Relaxed structures from a DFT study of tricarbonyl(1,3-cyclohexadiene)ruthenium adsorbed on bare Cu2O(111)

They can include metastable forms and reference structures, such as a clean host or a free molecule. Learned potentials proposed many of the starting structures, and made any amorphous part.

A slab (C9Cu64H8O35Ru), relaxed in r2SCAN+rVV10 with the first 48 atoms held:
117
Lattice="11.9648 0 0 -5.9824 10.3618 0 0 0 30" pbc="T T F"
O 3.5 1.739 5
O 9.482 1.739 5
O 0.509 6.92 5
O 6.491 6.92 5
Cu -1.04 2.603 5.627
Cu 4.942 2.603 5.627
Cu -4.031 7.784 5.627
Cu 1.951 7.784 5.627
Cu 3.378 0.077 5.687
Cu 9.361 0.077 5.687
Cu 2.124 2.662 5.716
Cu 8.107 2.662 5.716
Cu 0.387 5.258 5.687
Cu 6.369 5.258 5.687
Cu -0.867 7.843 5.716
Cu 5.116 7.843 5.716
O 0.505 3.472 6.111
O 6.487 3.472 6.111
O -2.486 8.653 6.111
O 3.496 8.653 6.111
Cu -2.011 4.684 6.224
Cu 3.971 4.684 6.224
Cu -5.002 9.865 6.224
Cu 0.98 9.865 6.224
O -0.15 0.395 7.472
O 5.833 0.395 7.472
O -3.141 5.576 7.472
O 2.841 5.576 7.472
Cu 0.05 3.676 7.914
Cu 6.032 3.676 7.914
Cu -2.941 8.857 7.914
Cu 3.041 8.857 7.914
Cu 1.334 1.229 8.211
Cu 4.325 1.218 8.158
Cu 7.316 1.229 8.211
Cu 10.307 1.218 8.158
Cu -1.658 6.41 8.211
Cu 1.334 6.399 8.158
Cu 4.325 6.41 8.211
Cu 7.316 6.399 8.158
Cu 2.772 3.872 8.253
Cu 8.754 3.872 8.253
Cu -0.219 9.053 8.253
Cu 5.763 9.053 8.253
O 2.842 2.11 8.836
O 8.824 2.11 8.836
O -0.149 7.291 8.836
O 5.833 7.291 8.836
O 5.715 3.824 9.749
O -3.277 8.946 9.742
O 2.696 9.142 9.746
O -0.111 3.713 9.767
Cu 7.282 4.647 10.332
Cu 1.329 4.761 10.328
Cu 5.677 2.11 10.443
Cu -1.605 4.576 10.417
Cu 4.258 4.764 10.398
Cu -3.168 7.214 10.401
Cu 2.757 7.43 10.432
Cu -1.799 9.831 10.411
Cu 4.257 9.893 10.411
Cu -0.191 2.012 10.52
Cu -4.74 9.786 10.507
Cu 1.181 9.916 10.511
Cu 2.713 1.913 10.65
Cu 5.909 7.128 10.641
Cu 8.739 2.126 10.662
Cu -0.121 7.118 10.655
O -3.121 5.454 10.966
O 2.804 5.703 11.048
O 5.621 0.391 11.128
O 11.738 0.288 11.231
O 2.647 1.674 12.476
O 8.608 2.206 12.479
O -0.075 6.945 12.465
O 5.959 6.944 12.456
Cu 2.479 4.614 12.558
Cu 8.204 5.237 12.74
Cu -1.674 7.787 12.85
Cu 0.921 8.573 12.761
Cu 10.941 0.001 12.865
Cu 7.844 0.489 12.894
Cu 4.085 2.737 12.927
Cu 7.032 3.037 12.924
Cu 10.23 2.974 12.877
Cu -0.039 5.16 12.892
Cu 4.395 7.742 12.885
Cu -3.18 10.252 12.882
Cu 5.388 0.166 13.039
Cu 1.192 2.657 13.01
Cu 5.715 5.223 13.018
Cu -4.452 7.743 12.983
O 2.824 8.357 13.584
O -0.214 3.542 13.668
O 5.478 3.577 13.692
O -3.051 8.63 13.655
C 2.784 9.52 14.197
O 3.86 10.193 14.363
H -0.378 7.248 14.91
C 5.104 0.432 14.976
H 2.02 6.571 14.988
Ru 0.93 9.992 15.217
O 4.157 0.93 15.437
C 7.592 1.356 15.561
C 0.327 7.743 15.572
O 8.032 2.361 15.894
C 1.574 6.962 15.905
H 3.537 7.868 16.16
H 1.27 6.088 16.492
C -0.229 8.619 16.524
H -1.298 8.782 16.597
C 2.581 7.817 16.686
C 2.059 9.216 16.92
C 0.683 9.419 17.27
H 2.778 9.913 17.34
H 2.795 7.37 17.664
H 0.344 10.163 17.979

A slab (C9Cu64H8O35Ru), relaxed in r2SCAN+rVV10 with the first 48 atoms held:
117
Lattice="11.9648 0 0 -5.9824 10.3618 0 0 0 30" pbc="T T F"
O 3.5 1.739 5
O 9.482 1.739 5
O 0.509 6.92 5
O 6.491 6.92 5
Cu -1.04 2.603 5.627
Cu 4.942 2.603 5.627
Cu -4.031 7.784 5.627
Cu 1.951 7.784 5.627
Cu 3.378 0.077 5.687
Cu 9.361 0.077 5.687
Cu 2.124 2.662 5.716
Cu 8.107 2.662 5.716
Cu 0.387 5.258 5.687
Cu 6.369 5.258 5.687
Cu -0.867 7.843 5.716
Cu 5.116 7.843 5.716
O 0.505 3.472 6.111
O 6.487 3.472 6.111
O -2.486 8.653 6.111
O 3.496 8.653 6.111
Cu -2.011 4.684 6.224
Cu 3.971 4.684 6.224
Cu -5.002 9.865 6.224
Cu 0.98 9.865 6.224
O -0.15 0.395 7.472
O 5.833 0.395 7.472
O -3.141 5.576 7.472
O 2.841 5.576 7.472
Cu 0.05 3.676 7.914
Cu 6.032 3.676 7.914
Cu -2.941 8.857 7.914
Cu 3.041 8.857 7.914
Cu 1.334 1.229 8.211
Cu 4.325 1.218 8.158
Cu 7.316 1.229 8.211
Cu 10.307 1.218 8.158
Cu -1.658 6.41 8.211
Cu 1.334 6.399 8.158
Cu 4.325 6.41 8.211
Cu 7.316 6.399 8.158
Cu 2.772 3.872 8.253
Cu 8.754 3.872 8.253
Cu -0.219 9.053 8.253
Cu 5.763 9.053 8.253
O 2.842 2.11 8.836
O 8.824 2.11 8.836
O -0.149 7.291 8.836
O 5.833 7.291 8.836
O -0.273 3.963 9.725
O -3.315 8.75 9.738
O 2.787 9.082 9.749
O 5.864 3.765 9.768
Cu 4.346 4.726 10.252
Cu 1.27 4.804 10.325
Cu 1.191 9.837 10.318
Cu -4.698 9.856 10.298
Cu 5.727 2.01 10.373
Cu -0.188 2.231 10.381
Cu 2.819 7.355 10.428
Cu -1.834 9.641 10.415
Cu 4.295 9.98 10.358
Cu 2.852 1.793 10.649
Cu 7.323 4.562 10.627
Cu -1.752 4.721 10.582
Cu 5.706 7.036 10.649
Cu -3.272 7.077 10.58
Cu 8.94 2.139 10.666
Cu -0.127 7.313 10.664
O 5.605 0.257 10.988
O -0.158 0.488 10.966
O 2.823 5.589 10.956
O 8.736 5.434 11.483
Cu 3.13 4.35 12.358
O 2.837 1.414 12.47
O 9.116 2.157 12.507
O 5.495 6.707 12.457
O -0.067 7.346 12.504
Cu 5.941 9.697 12.459
Cu 6.633 0.389 12.574
Cu -1.25 3.075 12.737
Cu 0.064 5.501 12.709
Cu 1.523 2.642 12.812
Cu 5.529 4.885 12.829
Cu -1.82 7.88 12.784
Cu 1.459 8.343 12.841
Cu 9.034 0.361 12.931
Cu 4.366 2.348 12.937
Cu 7.387 2.695 12.878
Cu 7.027 7.633 12.924
Cu 4.228 7.975 12.864
Cu -3.436 10.008 12.882
Cu -2.536 5.248 13.295
O 0.294 3.82 13.351
O 5.805 3.238 13.545
O -3.4 8.335 13.551
O 2.961 9.045 13.562
C 8.228 5.448 14.839
O 7.124 5.829 14.803
H -0.559 7.089 14.799
O 10.172 1.903 15.449
C 10.02 3.04 15.478
H 0.68 4.964 15.45
C -0.74 6.604 15.752
Ru -2.162 4.902 15.902
C -0.032 5.432 16.119
H -2.461 7.768 16.253
C -1.792 6.997 16.626
C 8.589 4.545 17.322
C -0.47 4.84 17.344
H -0.081 3.853 17.574
C -1.56 6.971 18.121
O 7.89 4.379 18.211
H -1.018 7.88 18.404
C -0.768 5.72 18.536
H -2.519 7.012 18.641
H 0.183 5.999 19.002
H -1.316 5.144 19.285

A slab (C9Cu64H8O35Ru), relaxed in r2SCAN+rVV10 with the first 48 atoms held:
117
Lattice="11.9648 0 0 -5.9824 10.3618 0 0 0 30" pbc="T T F"
O 3.5 1.739 5
O 9.482 1.739 5
O 0.509 6.92 5
O 6.491 6.92 5
Cu -1.04 2.603 5.627
Cu 4.942 2.603 5.627
Cu -4.031 7.784 5.627
Cu 1.951 7.784 5.627
Cu 3.378 0.077 5.687
Cu 9.361 0.077 5.687
Cu 2.124 2.662 5.716
Cu 8.107 2.662 5.716
Cu 0.387 5.258 5.687
Cu 6.369 5.258 5.687
Cu -0.867 7.843 5.716
Cu 5.116 7.843 5.716
O 0.505 3.472 6.111
O 6.487 3.472 6.111
O -2.486 8.653 6.111
O 3.496 8.653 6.111
Cu -2.011 4.684 6.224
Cu 3.971 4.684 6.224
Cu -5.002 9.865 6.224
Cu 0.98 9.865 6.224
O -0.15 0.395 7.472
O 5.833 0.395 7.472
O -3.141 5.576 7.472
O 2.841 5.576 7.472
Cu 0.05 3.676 7.914
Cu 6.032 3.676 7.914
Cu -2.941 8.857 7.914
Cu 3.041 8.857 7.914
Cu 1.334 1.229 8.211
Cu 4.325 1.218 8.158
Cu 7.316 1.229 8.211
Cu 10.307 1.218 8.158
Cu -1.658 6.41 8.211
Cu 1.334 6.399 8.158
Cu 4.325 6.41 8.211
Cu 7.316 6.399 8.158
Cu 2.772 3.872 8.253
Cu 8.754 3.872 8.253
Cu -0.219 9.053 8.253
Cu 5.763 9.053 8.253
O 2.842 2.11 8.836
O 8.824 2.11 8.836
O -0.149 7.291 8.836
O 5.833 7.291 8.836
O -0.286 3.763 9.745
O 5.696 3.99 9.726
O 2.616 8.945 9.732
O -3.117 8.978 9.756
Cu -0.243 2 10.344
Cu 4.178 9.765 10.304
Cu -1.66 9.992 10.31
Cu 5.746 2.289 10.434
Cu 4.195 4.81 10.433
Cu -3.161 7.268 10.45
Cu -4.673 9.732 10.405
Cu 1.21 9.943 10.425
Cu 1.186 4.617 10.484
Cu -1.744 4.656 10.468
Cu 7.197 4.785 10.48
Cu 2.66 7.258 10.522
Cu 2.547 1.857 10.627
Cu 8.618 2.111 10.656
Cu -0.191 7.122 10.654
Cu 5.62 7.337 10.655
O 11.72 0.219 10.893
O 5.76 0.569 11.072
O 8.745 5.56 11.15
O 2.647 5.516 11.194
O 2.24 1.497 12.404
Cu 10.84 0.58 12.533
O 8.35 2.158 12.469
O -0.212 6.984 12.483
O 5.463 7.452 12.471
Cu 7.009 3.513 12.638
Cu -0.799 10.033 12.654
Cu 3.233 4.953 12.833
Cu -0.33 5.179 12.835
Cu 7.178 8.031 12.826
Cu 8.445 0.396 12.94
Cu 0.777 2.498 12.909
Cu 9.99 2.838 12.943
Cu 5.83 5.619 12.941
Cu 1.097 8.207 12.893
Cu 3.962 8.453 12.861
Cu 3.83 2.122 13.021
Cu 8.373 5.51 13.011
Cu -1.747 7.843 12.988
Cu -3.335 10.15 12.958
O -0.481 3.566 13.623
O 2.463 9.11 13.632
O 5.363 2.877 13.703
O -3.26 8.503 13.681
C 5.24 4.091 14.217
O 4.059 4.558 14.442
C -3.171 5.601 14.947
H 7.942 2.005 14.982
Ru 7.009 4.879 15.247
O -2.112 5.984 15.247
C 6.164 6.551 15.476
C 7.888 2.759 15.763
H 9.97 3.268 15.813
O 5.664 7.545 15.759
H 5.773 2.373 16.072
C 6.634 2.963 16.356
C 9.167 3.031 16.516
H 9.47 2.1 17.01
C 6.478 4.109 17.187
C 7.67 4.88 17.344
C 8.984 4.156 17.544
H -2.154 4.863 17.491
H 5.518 4.377 17.609
H 7.575 5.834 17.852
H 8.984 3.753 18.563

A slab (C9Cu64H8O35Ru), relaxed in r2SCAN+rVV10 with the first 48 atoms held:
117
Lattice="11.9648 0 0 -5.9824 10.3618 0 0 0 30" pbc="T T F"
O 3.5 1.739 5
O 9.482 1.739 5
O 0.509 6.92 5
O 6.491 6.92 5
Cu -1.04 2.603 5.627
Cu 4.942 2.603 5.627
Cu -4.031 7.784 5.627
Cu 1.951 7.784 5.627
Cu 3.378 0.077 5.687
Cu 9.361 0.077 5.687
Cu 2.124 2.662 5.716
Cu 8.107 2.662 5.716
Cu 0.387 5.258 5.687
Cu 6.369 5.258 5.687
Cu -0.867 7.843 5.716
Cu 5.116 7.843 5.716
O 0.505 3.472 6.111
O 6.487 3.472 6.111
O -2.486 8.653 6.111
O 3.496 8.653 6.111
Cu -2.011 4.684 6.224
Cu 3.971 4.684 6.224
Cu -5.002 9.865 6.224
Cu 0.98 9.865 6.224
O -0.15 0.395 7.472
O 5.833 0.395 7.472
O -3.141 5.576 7.472
O 2.841 5.576 7.472
Cu 0.05 3.676 7.914
Cu 6.032 3.676 7.914
Cu -2.941 8.857 7.914
Cu 3.041 8.857 7.914
Cu 1.334 1.229 8.211
Cu 4.325 1.218 8.158
Cu 7.316 1.229 8.211
Cu 10.307 1.218 8.158
Cu -1.658 6.41 8.211
Cu 1.334 6.399 8.158
Cu 4.325 6.41 8.211
Cu 7.316 6.399 8.158
Cu 2.772 3.872 8.253
Cu 8.754 3.872 8.253
Cu -0.219 9.053 8.253
Cu 5.763 9.053 8.253
O 2.842 2.11 8.836
O 8.824 2.11 8.836
O -0.149 7.291 8.836
O 5.833 7.291 8.836
O -0.346 3.726 9.746
O 5.815 4.007 9.738
O 2.795 8.944 9.758
O -3.185 8.956 9.765
Cu 4.208 4.741 10.315
Cu -1.687 9.908 10.335
Cu 1.309 9.886 10.323
Cu -0.312 2.006 10.428
Cu 5.894 2.267 10.384
Cu 1.142 4.619 10.383
Cu 2.729 7.218 10.419
Cu -1.742 4.672 10.526
Cu 7.318 4.783 10.508
Cu -4.666 9.825 10.455
Cu 4.282 9.793 10.48
Cu 8.759 1.866 10.641
Cu 3.176 2.06 10.627
Cu -3.175 7.271 10.57
Cu -0.311 7.191 10.655
Cu 5.841 7.393 10.661
O 5.814 0.491 10.881
O 2.631 5.478 11.029
O 11.773 0.299 11.144
O -3.167 5.563 11.322
O 8.614 1.625 12.442
O 3.642 2.035 12.405
O -0.464 7.031 12.48
O 5.805 7.557 12.491
Cu -0.149 9.921 12.533
Cu -0.164 5.222 12.674
Cu 3.582 5.392 12.676
Cu 7.383 2.976 12.764
Cu 0.17 0.834 12.868
Cu 2.21 2.997 12.945
Cu 4.074 7.972 12.931
Cu -4.613 8.457 12.921
Cu 2.454 10.211 12.9
Cu 3.278 0.322 12.957
Cu 4.875 3.265 12.972
Cu 5.948 5.798 12.983
Cu 1.073 7.872 13.015
Cu -1.808 8.163 12.996
Cu 10.109 2.559 13.118
Cu -2.757 4.926 13.064
O 0.615 3.714 13.497
O 6.293 4.16 13.621
O 2.564 8.587 13.691
O -3.146 9.121 13.715
C -0.229 2.879 14.136
O 0.27 1.752 14.503
H 7.97 1.813 15.02
C 8.778 5.335 14.985
Ru -1.843 3.971 15.299
O 8.003 6.157 15.263
C -0.484 5.242 15.547
H 10.203 1.142 15.811
C 8.423 2.396 15.82
O 0.322 6.012 15.824
H 6.783 3.723 16.096
C 9.695 1.994 16.25
C 7.466 3.137 16.714
C -1.564 2.87 17.125
H 6.848 2.391 17.228
C -2.276 4.075 17.436
H -0.56 2.647 17.461
C 8.206 4.02 17.727
H 7.796 5.031 17.723
H -1.728 4.833 17.988
H 8.075 3.638 18.745

A slab (C9Cu64H8O35Ru), relaxed in r2SCAN+rVV10 with the first 48 atoms held:
117
Lattice="11.9648 0 0 -5.9824 10.3618 0 0 0 30" pbc="T T F"
O 3.5 1.739 5
O 9.482 1.739 5
O 0.509 6.92 5
O 6.491 6.92 5
Cu -1.04 2.603 5.627
Cu 4.942 2.603 5.627
Cu -4.031 7.784 5.627
Cu 1.951 7.784 5.627
Cu 3.378 0.077 5.687
Cu 9.361 0.077 5.687
Cu 2.124 2.662 5.716
Cu 8.107 2.662 5.716
Cu 0.387 5.258 5.687
Cu 6.369 5.258 5.687
Cu -0.867 7.843 5.716
Cu 5.116 7.843 5.716
O 0.505 3.472 6.111
O 6.487 3.472 6.111
O -2.486 8.653 6.111
O 3.496 8.653 6.111
Cu -2.011 4.684 6.224
Cu 3.971 4.684 6.224
Cu -5.002 9.865 6.224
Cu 0.98 9.865 6.224
O -0.15 0.395 7.472
O 5.833 0.395 7.472
O -3.141 5.576 7.472
O 2.841 5.576 7.472
Cu 0.05 3.676 7.914
Cu 6.032 3.676 7.914
Cu -2.941 8.857 7.914
Cu 3.041 8.857 7.914
Cu 1.334 1.229 8.211
Cu 4.325 1.218 8.158
Cu 7.316 1.229 8.211
Cu 10.307 1.218 8.158
Cu -1.658 6.41 8.211
Cu 1.334 6.399 8.158
Cu 4.325 6.41 8.211
Cu 7.316 6.399 8.158
Cu 2.772 3.872 8.253
Cu 8.754 3.872 8.253
Cu -0.219 9.053 8.253
Cu 5.763 9.053 8.253
O 2.842 2.11 8.836
O 8.824 2.11 8.836
O -0.149 7.291 8.836
O 5.833 7.291 8.836
O 5.554 4.04 9.69
O 2.622 8.942 9.735
O -0.117 3.818 9.758
O -3.184 8.979 9.758
Cu 4.207 9.796 10.23
Cu -0.145 2.057 10.334
Cu 7.194 4.712 10.263
Cu -1.72 9.992 10.296
Cu 5.609 2.333 10.409
Cu -1.653 4.628 10.393
Cu -3.149 7.225 10.359
Cu -4.69 9.825 10.429
Cu 1.203 9.969 10.366
Cu 4.096 4.854 10.545
Cu 8.493 2.207 10.647
Cu 1.301 4.71 10.596
Cu 2.611 7.298 10.627
Cu 5.622 7.484 10.65
Cu 2.766 2.023 10.66
Cu -0.256 7.12 10.661
O 11.705 0.314 10.939
O 8.773 5.463 10.948
O 5.729 0.586 10.988
O 2.667 5.639 11.481
Cu 10.48 0.697 12.33
Cu 7.71 5.945 12.429
O 2.715 1.936 12.498
O 8.107 2.421 12.457
O -0.378 6.947 12.5
O 5.361 7.83 12.45
Cu -0.683 9.982 12.56
Cu 1.058 2.754 12.717
Cu -0.378 5.107 12.748
Cu 2.817 0.118 12.839
Cu 9.827 2.939 12.826
Cu 4.058 3.192 12.756
Cu 3.763 8.711 12.81
Cu 8.138 0.629 12.922
Cu 6.707 3.545 12.852
Cu 5.387 6.035 12.902
Cu -1.892 7.914 12.927
Cu 0.946 8.184 12.87
Cu 7.094 8.284 12.866
Cu 2.155 5.121 13.291
O -0.504 3.404 13.378
O 5.235 4.346 13.516
O 2.199 9.298 13.528
O -3.302 8.828 13.56
H 2.809 2.486 14.761
C 2.931 6.073 14.828
O 3.793 6.86 14.78
H 0.369 2.442 15.48
C -0.018 5.676 15.512
O -1.08 6.108 15.487
C 2.501 2.877 15.725
Ru 1.717 4.95 15.907
C 1.144 2.831 16.129
H 4.372 3.807 16.174
C 3.385 3.599 16.577
C 2.027 6.17 17.333
C 0.878 3.494 17.366
H -0.166 3.637 17.628
C 3.292 3.401 18.073
O 2.243 6.853 18.223
H 3.831 2.484 18.337
C 1.827 3.315 18.53
H 3.809 4.216 18.583
H 1.62 2.343 18.991
H 1.613 4.066 19.293

A slab (C9Cu64H8O35Ru), relaxed in r2SCAN+rVV10 with the first 48 atoms held:
117
Lattice="11.9648 0 0 -5.9824 10.3618 0 0 0 30" pbc="T T F"
O 3.5 1.739 5
O 9.482 1.739 5
O 0.509 6.92 5
O 6.491 6.92 5
Cu -1.04 2.603 5.627
Cu 4.942 2.603 5.627
Cu -4.031 7.784 5.627
Cu 1.951 7.784 5.627
Cu 3.378 0.077 5.687
Cu 9.361 0.077 5.687
Cu 2.124 2.662 5.716
Cu 8.107 2.662 5.716
Cu 0.387 5.258 5.687
Cu 6.369 5.258 5.687
Cu -0.867 7.843 5.716
Cu 5.116 7.843 5.716
O 0.505 3.472 6.111
O 6.487 3.472 6.111
O -2.486 8.653 6.111
O 3.496 8.653 6.111
Cu -2.011 4.684 6.224
Cu 3.971 4.684 6.224
Cu -5.002 9.865 6.224
Cu 0.98 9.865 6.224
O -0.15 0.395 7.472
O 5.833 0.395 7.472
O -3.141 5.576 7.472
O 2.841 5.576 7.472
Cu 0.05 3.676 7.914
Cu 6.032 3.676 7.914
Cu -2.941 8.857 7.914
Cu 3.041 8.857 7.914
Cu 1.334 1.229 8.211
Cu 4.325 1.218 8.158
Cu 7.316 1.229 8.211
Cu 10.307 1.218 8.158
Cu -1.658 6.41 8.211
Cu 1.334 6.399 8.158
Cu 4.325 6.41 8.211
Cu 7.316 6.399 8.158
Cu 2.772 3.872 8.253
Cu 8.754 3.872 8.253
Cu -0.219 9.053 8.253
Cu 5.763 9.053 8.253
O 2.842 2.11 8.836
O 8.824 2.11 8.836
O -0.149 7.291 8.836
O 5.833 7.291 8.836
O 5.699 3.831 9.748
O -3.311 8.996 9.739
O 2.72 9.185 9.738
O -0.109 3.696 9.769
Cu 7.26 4.655 10.331
Cu 4.227 4.809 10.324
Cu -3.222 7.247 10.349
Cu 5.694 2.116 10.448
Cu -1.59 4.62 10.401
Cu 1.301 4.737 10.384
Cu 2.741 7.463 10.409
Cu -1.817 9.841 10.444
Cu 1.158 9.936 10.402
Cu -4.768 9.841 10.517
Cu 4.253 9.901 10.509
Cu -0.161 2.004 10.556
Cu -0.423 7.186 10.634
Cu 5.689 7.184 10.647
Cu 2.846 1.9 10.659
Cu 8.858 2.273 10.654
O -3.141 5.484 10.91
O 2.742 5.732 11.012
O 5.63 0.392 11.13
O 11.721 0.299 11.323
O 8.89 2.615 12.448
O 2.948 1.664 12.489
Cu 3.046 4.673 12.547
O -0.639 7.118 12.453
O 5.463 7.085 12.462
Cu 8.02 5.745 12.611
Cu 0.857 8.136 12.697
Cu 4.016 8.187 12.675
Cu -1.366 3.246 12.782
Cu -0.082 5.419 12.846
Cu 6.223 0.309 12.867
Cu 1.555 2.787 12.904
Cu 7.255 3.294 12.941
Cu 4.368 2.713 13.022
Cu 5.549 5.324 12.996
Cu -2.248 7.811 13.009
Cu -3.35 10.285 12.977
Cu 6.985 7.914 13.06
Cu 11.617 0.024 13.207
O 2.42 8.927 13.303
Cu 9.416 1.151 13.481
O 0.205 3.775 13.522
O 5.688 3.692 13.745
O -3.58 8.708 13.827
C 2.429 9.933 14.176
O 7.291 0.145 14.409
H 2.835 6.873 14.85
H 5.282 7.363 14.999
C 0.084 0.354 15.119
Ru 4.209 10.125 15.42
O 1.112 0.775 15.461
C 4.564 7.869 15.641
C 3.24 7.163 15.825
C 9.747 1.552 15.889
H 1.35 8.235 15.99
O 9.47 2.572 16.337
H 3.42 6.225 16.362
C 2.245 8.048 16.588
C 5.122 8.602 16.721
H 6.19 8.649 16.902
C 2.869 9.37 16.976
H 2.18 10.102 17.389
H 1.901 7.548 17.501
C 4.219 9.41 17.46
H 4.558 10.07 18.248
